Tetragonal Ti2CSe2 from first principles

This crystal was modelled from Hf2CS2 (I-4m2; itself a randomly generated crystal) by replacing Hf by Ti, then replacing S by Se.

Method
The geometry is from r2SCAN+rVV10 (our DFT code, 500 eV cutoff) under symmetry constraints. Values from rVV10 (our DFT code) and rev-vdW-DF2 (VASP) follow a separate relaxation.

Computing times, on virtual CPUs of a shared Intel Xeon (Granite Rapids) server
Method | k-points | One run
r2SCAN+rVV10 (our DFT code) | 10×10×10 | 3.4 min on 1 CPU
r2SCAN+rVV10 (VASP) | 10×10×10 | not given
rVV10 (our DFT code) | 10×10×10 | 53 s on 1 CPU
rev-vdW-DF2 (VASP) | 10×10×10 | not given
r2SCAN (VASP) | 10×10×10 | not given
One run is the wall time to compute the 5-atom cell from scratch, at fixed geometry with those k-points, plus any analysis of its bands, orbitals and charges, which differs between methods.

The formation energy's elemental references include diamond-cubic C. The density of states is a broadened average over interpolated bands, and can be 20% or more from the value at the Fermi level itself.

Structure
Tetragonal, I4/mmm (No. 139), with a = 4.093 Å, c = 11.605 Å
C 2b (0, 0, 1/2)
Se 4e (0, 0, 0.1448)
Ti 4c (0, 1/2, 0)

Stability
At 0 K, r2SCAN+rVV10 finds no imaginary vibration at the zone centre.

Properties
Formation energy (eV/atom): r2SCAN+rVV10 gives −0.833, rVV10 gives −0.658
Volume per atom (Å³): r2SCAN+rVV10 gives 19.44, rVV10 gives 19.81, rev-vdW-DF2 gives 19.25
Bulk modulus (GPa): rVV10 gives 52
Density of states at E_F (states/eV per atom): r2SCAN+rVV10 gives 0.39, rVV10 gives 0.57, rev-vdW-DF2 gives 0.57
Shear modulus (GPa): rVV10 gives 32
Highest phonon at Γ (cm⁻¹): r2SCAN+rVV10 gives 535, rVV10 gives 512

It has no band gap in r2SCAN+rVV10, and the states at the Fermi level are mainly Ti d.